Relaxed structures from a DFT study of the etch step *MoF5 + *F → MoF6(g) (the Mo is an adatom, and takes F from the terrace) on Mo(110) with 0.9 F per nm² on its terrace

They can include metastable forms and reference structures, such as a clean host or a free molecule. Learned potentials proposed many of the starting structures, and made any amorphous part.

A slab (F6Mo65), relaxed in r2SCAN+rVV10 with the first 32 atoms held:
71
Lattice="10.8912 0 0 -3.6304 10.2683 0 0 0 22.5" pbc="T T F"
Mo 0.908 1.284 6
Mo 3.63 1.284 6
Mo 6.353 1.284 6
Mo 9.076 1.284 6
Mo 0 3.851 6
Mo 2.723 3.851 6
Mo 5.446 3.851 6
Mo 8.168 3.851 6
Mo -0.908 6.418 6
Mo 1.815 6.418 6
Mo 4.538 6.418 6
Mo 7.261 6.418 6
Mo -1.815 8.985 6
Mo 0.908 8.985 6
Mo 3.63 8.985 6
Mo 6.353 8.985 6
Mo 0 0 8.223
Mo 2.723 0 8.223
Mo 5.446 0 8.223
Mo 8.168 0 8.223
Mo -0.908 2.567 8.223
Mo 1.815 2.567 8.223
Mo 4.538 2.567 8.223
Mo 7.261 2.567 8.223
Mo -1.815 5.134 8.223
Mo 0.908 5.134 8.223
Mo 3.63 5.134 8.223
Mo 6.353 5.134 8.223
Mo -2.723 7.701 8.223
Mo 0 7.701 8.223
Mo 2.723 7.701 8.223
Mo 5.446 7.701 8.223
Mo 0.916 1.269 10.436
Mo 6.362 1.293 10.441
Mo -0.02 3.803 10.409
Mo 8.156 3.861 10.443
Mo 1.82 6.426 10.441
Mo 4.53 6.437 10.448
Mo 3.629 1.278 10.471
Mo 9.069 1.272 10.468
Mo 2.702 3.851 10.461
Mo 5.435 3.86 10.453
Mo -0.891 6.405 10.455
Mo 7.263 6.42 10.451
Mo -1.783 8.974 10.484
Mo 0.922 8.975 10.497
Mo 3.638 9.004 10.452
Mo 6.363 8.983 10.457
Mo 9.953 2.532 12.516
Mo 4.555 2.6 12.548
Mo 5.507 0.028 12.625
Mo 8.143 0.016 12.57
Mo 2.659 0.079 12.626
Mo 7.247 2.578 12.583
Mo 0.835 5.062 12.585
Mo 6.382 5.132 12.572
Mo 9.027 5.127 12.573
Mo 5.476 7.726 12.574
Mo 8.162 7.694 12.583
Mo -3.584 10.247 12.586
Mo 1.87 2.546 12.656
Mo 3.658 5.18 12.666
Mo 0.007 7.573 12.749
Mo 2.798 7.707 12.669
F 0.422 9.772 14.088
F 1.249 3.823 14.337
Mo 1.744 6.081 14.647
F 3.506 5.094 14.78
F 0.083 7.294 14.819
F 2.634 7.868 14.802
F 1.345 5.551 16.42

A slab (F6Mo65, net moment 0.8 μB), relaxed in r2SCAN+rVV10 with the first 32 atoms held:
71
Lattice="10.8912 0 0 -3.6304 10.2683 0 0 0 22.5" pbc="T T F"
Mo 0.908 1.284 6
Mo 3.63 1.284 6
Mo 6.353 1.284 6
Mo 9.076 1.284 6
Mo 0 3.851 6
Mo 2.723 3.851 6
Mo 5.446 3.851 6
Mo 8.168 3.851 6
Mo -0.908 6.418 6
Mo 1.815 6.418 6
Mo 4.538 6.418 6
Mo 7.261 6.418 6
Mo -1.815 8.985 6
Mo 0.908 8.985 6
Mo 3.63 8.985 6
Mo 6.353 8.985 6
Mo 0 0 8.223
Mo 2.723 0 8.223
Mo 5.446 0 8.223
Mo 8.168 0 8.223
Mo -0.908 2.567 8.223
Mo 1.815 2.567 8.223
Mo 4.538 2.567 8.223
Mo 7.261 2.567 8.223
Mo -1.815 5.134 8.223
Mo 0.908 5.134 8.223
Mo 3.63 5.134 8.223
Mo 6.353 5.134 8.223
Mo -2.723 7.701 8.223
Mo 0 7.701 8.223
Mo 2.723 7.701 8.223
Mo 5.446 7.701 8.223
Mo -0.026 3.813 10.423
Mo -0.908 6.409 10.449
Mo 1.819 6.421 10.448
Mo 3.638 9.002 10.434
Mo 0.915 1.275 10.451
Mo 3.645 1.27 10.455
Mo 6.354 1.293 10.456
Mo 9.058 1.273 10.452
Mo 2.703 3.856 10.457
Mo 5.42 3.867 10.474
Mo 8.158 3.856 10.459
Mo 4.522 6.425 10.461
Mo 7.253 6.419 10.452
Mo -1.798 8.981 10.463
Mo 0.914 8.979 10.486
Mo 6.362 8.987 10.451
Mo 5.493 0.011 12.62
Mo 8.165 0.041 12.551
Mo 2.694 0.065 12.645
Mo 1.861 2.516 12.574
Mo 4.506 2.648 12.559
Mo 7.3 2.589 12.581
Mo 9.947 2.584 12.586
Mo 0.874 5.147 12.622
Mo 6.333 5.154 12.588
Mo 9.003 5.183 12.569
Mo 5.471 7.724 12.572
Mo 8.157 7.708 12.584
Mo 2.783 7.767 12.614
Mo -3.585 10.239 12.573
Mo -0.006 7.626 12.697
Mo 3.639 5.137 12.756
F 0.557 3.312 14.019
F 4.13 0.127 14.215
Mo 1.58 6.35 14.718
F 2.823 7.932 14.715
F 0.052 7.693 14.828
F 3.307 5.262 14.872
F 0.633 5.189 15.844

A slab (F6Mo65), relaxed in r2SCAN+rVV10 with the first 32 atoms held:
71
Lattice="10.8912 0 0 -3.6304 10.2683 0 0 0 22.5" pbc="T T F"
Mo 0.908 1.284 6
Mo 3.63 1.284 6
Mo 6.353 1.284 6
Mo 9.076 1.284 6
Mo 0 3.851 6
Mo 2.723 3.851 6
Mo 5.446 3.851 6
Mo 8.168 3.851 6
Mo -0.908 6.418 6
Mo 1.815 6.418 6
Mo 4.538 6.418 6
Mo 7.261 6.418 6
Mo -1.815 8.985 6
Mo 0.908 8.985 6
Mo 3.63 8.985 6
Mo 6.353 8.985 6
Mo 0 0 8.223
Mo 2.723 0 8.223
Mo 5.446 0 8.223
Mo 8.168 0 8.223
Mo -0.908 2.567 8.223
Mo 1.815 2.567 8.223
Mo 4.538 2.567 8.223
Mo 7.261 2.567 8.223
Mo -1.815 5.134 8.223
Mo 0.908 5.134 8.223
Mo 3.63 5.134 8.223
Mo 6.353 5.134 8.223
Mo -2.723 7.701 8.223
Mo 0 7.701 8.223
Mo 2.723 7.701 8.223
Mo 5.446 7.701 8.223
Mo 3.608 1.244 10.421
Mo 2.73 3.85 10.449
Mo 7.271 6.432 10.424
Mo -1.836 8.977 10.448
Mo 3.638 8.979 10.438
Mo 0.894 1.287 10.454
Mo 6.342 1.284 10.475
Mo 9.06 1.292 10.463
Mo -0.002 3.853 10.471
Mo 5.444 3.855 10.455
Mo 8.16 3.857 10.482
Mo -0.893 6.411 10.463
Mo 1.847 6.403 10.455
Mo 4.554 6.402 10.467
Mo 0.909 8.985 10.465
Mo 6.344 8.994 10.457
Mo -2.682 7.726 12.547
Mo 0.021 0.043 12.581
Mo 2.688 0.019 12.605
Mo 8.141 0.025 12.587
Mo 1.818 2.567 12.557
Mo 4.505 2.589 12.618
Mo 9.98 2.551 12.634
Mo 0.946 5.12 12.618
Mo -1.836 5.199 12.589
Mo 6.418 5.202 12.619
Mo 0.014 7.697 12.554
Mo 2.723 7.705 12.563
Mo 5.449 7.76 12.558
Mo 1.881 10.2 12.596
Mo 7.259 2.562 12.719
Mo 3.639 5.108 12.736
F 4.188 0.664 14.049
F -0.621 4.282 14.081
Mo 5.254 3.807 14.716
F 6.498 5.369 14.728
F 6.95 2.725 14.88
F 3.78 5.163 14.904
F 4.258 2.594 15.726

A slab (F6Mo65), relaxed in r2SCAN+rVV10 with the first 32 atoms held:
71
Lattice="10.8912 0 0 -3.6304 10.2683 0 0 0 22.5" pbc="T T F"
Mo 0.908 1.284 6
Mo 3.63 1.284 6
Mo 6.353 1.284 6
Mo 9.076 1.284 6
Mo 0 3.851 6
Mo 2.723 3.851 6
Mo 5.446 3.851 6
Mo 8.168 3.851 6
Mo -0.908 6.418 6
Mo 1.815 6.418 6
Mo 4.538 6.418 6
Mo 7.261 6.418 6
Mo -1.815 8.985 6
Mo 0.908 8.985 6
Mo 3.63 8.985 6
Mo 6.353 8.985 6
Mo 0 0 8.223
Mo 2.723 0 8.223
Mo 5.446 0 8.223
Mo 8.168 0 8.223
Mo -0.908 2.567 8.223
Mo 1.815 2.567 8.223
Mo 4.538 2.567 8.223
Mo 7.261 2.567 8.223
Mo -1.815 5.134 8.223
Mo 0.908 5.134 8.223
Mo 3.63 5.134 8.223
Mo 6.353 5.134 8.223
Mo -2.723 7.701 8.223
Mo 0 7.701 8.223
Mo 2.723 7.701 8.223
Mo 5.446 7.701 8.223
Mo 3.595 1.233 10.387
Mo 9.076 1.278 10.441
Mo 5.48 3.898 10.425
Mo 1.831 6.417 10.444
Mo 7.271 6.437 10.43
Mo 0.892 1.286 10.451
Mo 6.365 1.277 10.454
Mo 0.019 3.829 10.482
Mo 8.172 3.847 10.484
Mo 2.717 3.86 10.46
Mo -0.906 6.403 10.472
Mo 4.541 6.411 10.478
Mo -1.826 8.97 10.467
Mo 0.916 8.971 10.456
Mo 3.608 8.993 10.466
Mo 6.347 8.978 10.458
Mo 4.543 2.57 12.384
Mo -0.93 10.236 12.529
Mo 8.149 0.013 12.573
Mo 10.871 0.023 12.583
Mo -0.855 2.529 12.627
Mo 0.983 5.096 12.612
Mo 8.99 5.189 12.605
Mo -2.708 7.682 12.587
Mo 0.008 7.707 12.576
Mo 2.708 7.729 12.592
Mo 5.463 7.689 12.567
Mo 5.437 0.01 12.734
Mo 1.911 2.494 12.745
Mo 7.346 2.474 12.671
Mo 6.404 5.142 12.697
Mo 3.484 5.201 12.722
F -0.595 4.287 14.042
Mo 4.903 3.02 14.608
F 4.973 0.93 14.71
F 2.893 2.379 14.709
F 6.105 4.75 14.713
F 6.858 2.501 14.759
F 3.741 4.675 14.776

A slab (F6Mo65), relaxed in r2SCAN+rVV10 with the first 32 atoms held:
71
Lattice="10.8912 0 0 -3.6304 10.2683 0 0 0 22.5" pbc="T T F"
Mo 0.908 1.284 6
Mo 3.63 1.284 6
Mo 6.353 1.284 6
Mo 9.076 1.284 6
Mo 0 3.851 6
Mo 2.723 3.851 6
Mo 5.446 3.851 6
Mo 8.168 3.851 6
Mo -0.908 6.418 6
Mo 1.815 6.418 6
Mo 4.538 6.418 6
Mo 7.261 6.418 6
Mo -1.815 8.985 6
Mo 0.908 8.985 6
Mo 3.63 8.985 6
Mo 6.353 8.985 6
Mo 0 0 8.223
Mo 2.723 0 8.223
Mo 5.446 0 8.223
Mo 8.168 0 8.223
Mo -0.908 2.567 8.223
Mo 1.815 2.567 8.223
Mo 4.538 2.567 8.223
Mo 7.261 2.567 8.223
Mo -1.815 5.134 8.223
Mo 0.908 5.134 8.223
Mo 3.63 5.134 8.223
Mo 6.353 5.134 8.223
Mo -2.723 7.701 8.223
Mo 0 7.701 8.223
Mo 2.723 7.701 8.223
Mo 5.446 7.701 8.223
Mo 6.353 1.283 10.445
Mo 2.716 3.842 10.442
Mo -0.908 6.418 10.448
Mo 6.36 8.993 10.442
Mo 0.908 1.283 10.464
Mo 3.636 1.278 10.455
Mo 9.07 1.289 10.455
Mo -0.007 3.855 10.454
Mo 5.436 3.862 10.461
Mo 8.15 3.864 10.454
Mo 1.828 6.412 10.461
Mo 4.538 6.418 10.476
Mo 7.248 6.423 10.461
Mo -1.808 8.981 10.454
Mo 0.926 8.971 10.454
Mo 3.64 8.973 10.461
Mo 0.018 0.023 12.565
Mo 8.172 0.041 12.562
Mo 1.796 2.544 12.565
Mo 4.535 2.526 12.561
Mo 7.248 2.572 12.577
Mo 9.977 2.574 12.585
Mo 0.875 5.113 12.569
Mo 3.586 5.077 12.62
Mo 9.068 5.146 12.579
Mo -2.69 7.722 12.568
Mo 0.008 7.69 12.579
Mo 5.491 7.758 12.62
Mo -0.901 10.262 12.586
Mo 1.828 10.263 12.577
Mo 6.393 5.108 12.686
Mo 2.682 7.728 12.685
F 3.54 4.864 14.697
F 5.539 7.972 14.696
F 6.06 5.311 14.811
F 3.018 7.525 14.81
Mo 4.539 6.418 15.451
F 3.397 6.035 16.863
F 5.68 6.803 16.864

A slab (F6Mo65, net moment 1.6 μB), relaxed in r2SCAN+rVV10 with the first 32 atoms held:
71
Lattice="10.8912 0 0 -3.6304 10.2683 0 0 0 22.5" pbc="T T F"
Mo 0.908 1.284 6
Mo 3.63 1.284 6
Mo 6.353 1.284 6
Mo 9.076 1.284 6
Mo 0 3.851 6
Mo 2.723 3.851 6
Mo 5.446 3.851 6
Mo 8.168 3.851 6
Mo -0.908 6.418 6
Mo 1.815 6.418 6
Mo 4.538 6.418 6
Mo 7.261 6.418 6
Mo -1.815 8.985 6
Mo 0.908 8.985 6
Mo 3.63 8.985 6
Mo 6.353 8.985 6
Mo 0 0 8.223
Mo 2.723 0 8.223
Mo 5.446 0 8.223
Mo 8.168 0 8.223
Mo -0.908 2.567 8.223
Mo 1.815 2.567 8.223
Mo 4.538 2.567 8.223
Mo 7.261 2.567 8.223
Mo -1.815 5.134 8.223
Mo 0.908 5.134 8.223
Mo 3.63 5.134 8.223
Mo 6.353 5.134 8.223
Mo -2.723 7.701 8.223
Mo 0 7.701 8.223
Mo 2.723 7.701 8.223
Mo 5.446 7.701 8.223
Mo 6.353 1.284 10.449
Mo 2.715 3.84 10.441
Mo 6.362 8.995 10.441
Mo 0.908 1.284 10.465
Mo 3.637 1.277 10.456
Mo 9.07 1.29 10.456
Mo -0.009 3.854 10.455
Mo 5.435 3.862 10.46
Mo 8.146 3.867 10.458
Mo -0.907 6.418 10.451
Mo 1.828 6.41 10.457
Mo 4.538 6.418 10.471
Mo 7.248 6.425 10.458
Mo -1.806 8.981 10.455
Mo 0.93 8.969 10.458
Mo 3.641 8.973 10.459
Mo 0.02 0.026 12.559
Mo 8.173 0.042 12.561
Mo 1.795 2.542 12.56
Mo 4.534 2.524 12.562
Mo 7.249 2.573 12.577
Mo 9.974 2.576 12.585
Mo 0.875 5.114 12.565
Mo 3.583 5.073 12.614
Mo 9.065 5.145 12.578
Mo -2.69 7.722 12.566
Mo 0.011 7.69 12.578
Mo 5.493 7.761 12.614
Mo -0.897 10.259 12.584
Mo 1.828 10.264 12.577
Mo 6.377 5.119 12.707
Mo 2.7 7.716 12.706
F 3.505 4.798 14.662
F 5.563 8.037 14.662
F 6.133 5.246 14.797
F 2.935 7.595 14.798
Mo 4.533 6.419 15.368
F 3.376 6.015 16.779
F 5.687 6.823 16.782

A slab (F6Mo65), relaxed in r2SCAN+rVV10 with the first 32 atoms held:
71
Lattice="10.8912 0 0 -3.6304 10.2683 0 0 0 22.5" pbc="T T F"
Mo 0.908 1.284 6
Mo 3.63 1.284 6
Mo 6.353 1.284 6
Mo 9.076 1.284 6
Mo 0 3.851 6
Mo 2.723 3.851 6
Mo 5.446 3.851 6
Mo 8.168 3.851 6
Mo -0.908 6.418 6
Mo 1.815 6.418 6
Mo 4.538 6.418 6
Mo 7.261 6.418 6
Mo -1.815 8.985 6
Mo 0.908 8.985 6
Mo 3.63 8.985 6
Mo 6.353 8.985 6
Mo 0 0 8.223
Mo 2.723 0 8.223
Mo 5.446 0 8.223
Mo 8.168 0 8.223
Mo -0.908 2.567 8.223
Mo 1.815 2.567 8.223
Mo 4.538 2.567 8.223
Mo 7.261 2.567 8.223
Mo -1.815 5.134 8.223
Mo 0.908 5.134 8.223
Mo 3.63 5.134 8.223
Mo 6.353 5.134 8.223
Mo -2.723 7.701 8.223
Mo 0 7.701 8.223
Mo 2.723 7.701 8.223
Mo 5.446 7.701 8.223
Mo 0.905 1.276 10.444
Mo 8.167 3.851 10.447
Mo 4.544 6.423 10.443
Mo 0.907 8.986 10.447
Mo 3.619 1.292 10.458
Mo 6.352 1.284 10.45
Mo 9.075 1.286 10.46
Mo 0.009 3.842 10.461
Mo 2.708 3.861 10.477
Mo 5.434 3.859 10.457
Mo -0.895 6.409 10.453
Mo 1.827 6.411 10.462
Mo 7.263 6.417 10.453
Mo -1.814 8.983 10.453
Mo 3.628 8.985 10.46
Mo 6.353 8.985 10.462
Mo 5.443 0.002 12.586
Mo 8.162 0.004 12.589
Mo 4.568 2.546 12.555
Mo 9.965 2.547 12.565
Mo 7.259 2.569 12.586
Mo 6.363 5.141 12.569
Mo 9.064 5.13 12.571
Mo -2.721 7.7 12.585
Mo 0 7.714 12.571
Mo 2.736 7.724 12.566
Mo 5.458 7.714 12.581
Mo -0.91 10.257 12.569
Mo 7.253 10.252 12.581
Mo 1.812 2.546 12.658
Mo 3.649 5.144 12.658
Mo 0.864 5.165 12.663
F 2.02 2.754 14.775
F 3.529 4.872 14.773
F 0.975 5.086 14.787
Mo 2.192 4.227 16.105
F 3.494 3.294 17.018
F 2.359 5.811 17.03
F 0.766 3.547 17.055

A slab (F6Mo65, net moment 1.7 μB), relaxed in r2SCAN+rVV10 with the first 32 atoms held:
71
Lattice="10.8912 0 0 -3.6304 10.2683 0 0 0 22.5" pbc="T T F"
Mo 0.908 1.284 6
Mo 3.63 1.284 6
Mo 6.353 1.284 6
Mo 9.076 1.284 6
Mo 0 3.851 6
Mo 2.723 3.851 6
Mo 5.446 3.851 6
Mo 8.168 3.851 6
Mo -0.908 6.418 6
Mo 1.815 6.418 6
Mo 4.538 6.418 6
Mo 7.261 6.418 6
Mo -1.815 8.985 6
Mo 0.908 8.985 6
Mo 3.63 8.985 6
Mo 6.353 8.985 6
Mo 0 0 8.223
Mo 2.723 0 8.223
Mo 5.446 0 8.223
Mo 8.168 0 8.223
Mo -0.908 2.567 8.223
Mo 1.815 2.567 8.223
Mo 4.538 2.567 8.223
Mo 7.261 2.567 8.223
Mo -1.815 5.134 8.223
Mo 0.908 5.134 8.223
Mo 3.63 5.134 8.223
Mo 6.353 5.134 8.223
Mo -2.723 7.701 8.223
Mo 0 7.701 8.223
Mo 2.723 7.701 8.223
Mo 5.446 7.701 8.223
Mo 0.904 1.275 10.441
Mo 8.167 3.851 10.447
Mo 4.544 6.426 10.439
Mo 3.617 1.294 10.462
Mo 6.35 1.285 10.452
Mo 9.074 1.285 10.46
Mo 0.011 3.842 10.458
Mo 2.705 3.864 10.476
Mo 5.431 3.86 10.461
Mo -0.891 6.406 10.455
Mo 1.828 6.411 10.457
Mo 7.264 6.417 10.456
Mo -1.813 8.982 10.455
Mo 0.907 8.985 10.45
Mo 3.629 8.986 10.459
Mo 6.354 8.985 10.461
Mo 5.442 0.002 12.585
Mo 8.16 0.003 12.588
Mo 4.569 2.543 12.559
Mo 9.966 2.543 12.562
Mo 7.258 2.568 12.584
Mo 6.366 5.141 12.564
Mo 9.068 5.127 12.567
Mo -2.72 7.701 12.584
Mo 0.007 7.71 12.569
Mo 2.742 7.717 12.568
Mo 5.459 7.716 12.579
Mo 7.254 10.249 12.579
Mo -0.914 10.257 12.569
Mo 1.804 2.549 12.657
Mo 0.874 5.156 12.679
Mo 3.638 5.157 12.66
F 2.019 2.735 14.747
F 3.699 4.782 14.707
F 0.901 5.059 14.748
Mo 2.244 4.228 16.094
F 2.433 5.948 16.713
F 3.479 3.223 17.053
F 0.869 3.554 17.155

A slab (F6Mo65), relaxed in r2SCAN+rVV10 with the first 32 atoms held:
71
Lattice="10.8912 0 0 -3.6304 10.2683 0 0 0 22.5" pbc="T T F"
Mo 0.908 1.284 6
Mo 3.63 1.284 6
Mo 6.353 1.284 6
Mo 9.076 1.284 6
Mo 0 3.851 6
Mo 2.723 3.851 6
Mo 5.446 3.851 6
Mo 8.168 3.851 6
Mo -0.908 6.418 6
Mo 1.815 6.418 6
Mo 4.538 6.418 6
Mo 7.261 6.418 6
Mo -1.815 8.985 6
Mo 0.908 8.985 6
Mo 3.63 8.985 6
Mo 6.353 8.985 6
Mo 0 0 8.223
Mo 2.723 0 8.223
Mo 5.446 0 8.223
Mo 8.168 0 8.223
Mo -0.908 2.567 8.223
Mo 1.815 2.567 8.223
Mo 4.538 2.567 8.223
Mo 7.261 2.567 8.223
Mo -1.815 5.134 8.223
Mo 0.908 5.134 8.223
Mo 3.63 5.134 8.223
Mo 6.353 5.134 8.223
Mo -2.723 7.701 8.223
Mo 0 7.701 8.223
Mo 2.723 7.701 8.223
Mo 5.446 7.701 8.223
Mo 6.352 1.284 10.448
Mo 2.71 3.843 10.435
Mo 5.438 3.862 10.447
Mo 7.257 6.427 10.443
Mo 0.909 8.979 10.444
Mo 6.36 8.988 10.446
Mo 0.905 1.279 10.46
Mo 3.634 1.282 10.451
Mo 9.074 1.29 10.458
Mo -0.006 3.852 10.458
Mo 8.153 3.862 10.458
Mo -0.902 6.415 10.459
Mo 1.828 6.408 10.48
Mo 4.548 6.414 10.482
Mo -1.812 8.982 10.458
Mo 3.638 8.978 10.472
Mo 8.186 0.049 12.551
Mo 1.785 2.542 12.557
Mo -0.889 2.567 12.582
Mo 4.526 2.551 12.574
Mo 7.252 2.558 12.562
Mo -1.808 5.148 12.555
Mo 0.885 5.141 12.587
Mo 0.032 7.705 12.589
Mo 8.15 7.711 12.58
Mo 2.692 7.788 12.612
Mo -0.885 10.249 12.579
Mo 1.82 10.262 12.581
Mo 7.25 10.263 12.579
Mo 3.641 4.997 12.673
Mo 6.307 5.18 12.715
Mo 5.506 7.651 12.659
F 4.135 7.613 14.318
F 2.908 5.311 14.601
F 6.634 4.729 14.674
Mo 4.841 5.732 15.227
F 6.169 6.839 15.895
F 4.772 4.096 16.06
F 3.767 6.554 16.513

A slab (F6Mo65, net moment 0.9 μB), relaxed in r2SCAN+rVV10 with the first 32 atoms held:
71
Lattice="10.8912 0 0 -3.6304 10.2683 0 0 0 22.5" pbc="T T F"
Mo 0.908 1.284 6
Mo 3.63 1.284 6
Mo 6.353 1.284 6
Mo 9.076 1.284 6
Mo 0 3.851 6
Mo 2.723 3.851 6
Mo 5.446 3.851 6
Mo 8.168 3.851 6
Mo -0.908 6.418 6
Mo 1.815 6.418 6
Mo 4.538 6.418 6
Mo 7.261 6.418 6
Mo -1.815 8.985 6
Mo 0.908 8.985 6
Mo 3.63 8.985 6
Mo 6.353 8.985 6
Mo 0 0 8.223
Mo 2.723 0 8.223
Mo 5.446 0 8.223
Mo 8.168 0 8.223
Mo -0.908 2.567 8.223
Mo 1.815 2.567 8.223
Mo 4.538 2.567 8.223
Mo 7.261 2.567 8.223
Mo -1.815 5.134 8.223
Mo 0.908 5.134 8.223
Mo 3.63 5.134 8.223
Mo 6.353 5.134 8.223
Mo -2.723 7.701 8.223
Mo 0 7.701 8.223
Mo 2.723 7.701 8.223
Mo 5.446 7.701 8.223
Mo 0.899 1.261 10.442
Mo 9.067 1.292 10.44
Mo 0.015 3.842 10.443
Mo 8.178 3.841 10.438
Mo -0.902 6.421 10.433
Mo 1.802 6.414 10.448
Mo 7.27 6.44 10.423
Mo 3.625 1.276 10.452
Mo 6.345 1.295 10.479
Mo 2.717 3.832 10.452
Mo 5.433 3.845 10.467
Mo 4.551 6.436 10.482
Mo -1.816 8.985 10.465
Mo 0.908 8.987 10.455
Mo 3.646 8.974 10.49
Mo 6.332 8.985 10.474
Mo -1.727 5.137 12.539
Mo 6.378 5.142 12.504
Mo -2.717 7.722 12.545
Mo 0.004 0.004 12.572
Mo 2.704 0.028 12.592
Mo 8.14 0.041 12.645
Mo 5.359 0.053 12.585
Mo 1.823 2.543 12.596
Mo 7.352 2.512 12.647
Mo 9.967 2.543 12.556
Mo 3.583 5.134 12.634
Mo 0.828 5.166 12.609
Mo 0.054 7.704 12.585
Mo 2.667 7.728 12.618
Mo 4.561 2.532 12.728
Mo 5.516 7.629 12.762
F 1.928 4.162 14.085
F 4.112 8.651 14.064
F 6.961 4.067 14.358
Mo 5.018 4.905 14.65
F 4.535 2.934 14.836
F 5.843 6.798 14.795
F 3.595 5.629 15.664
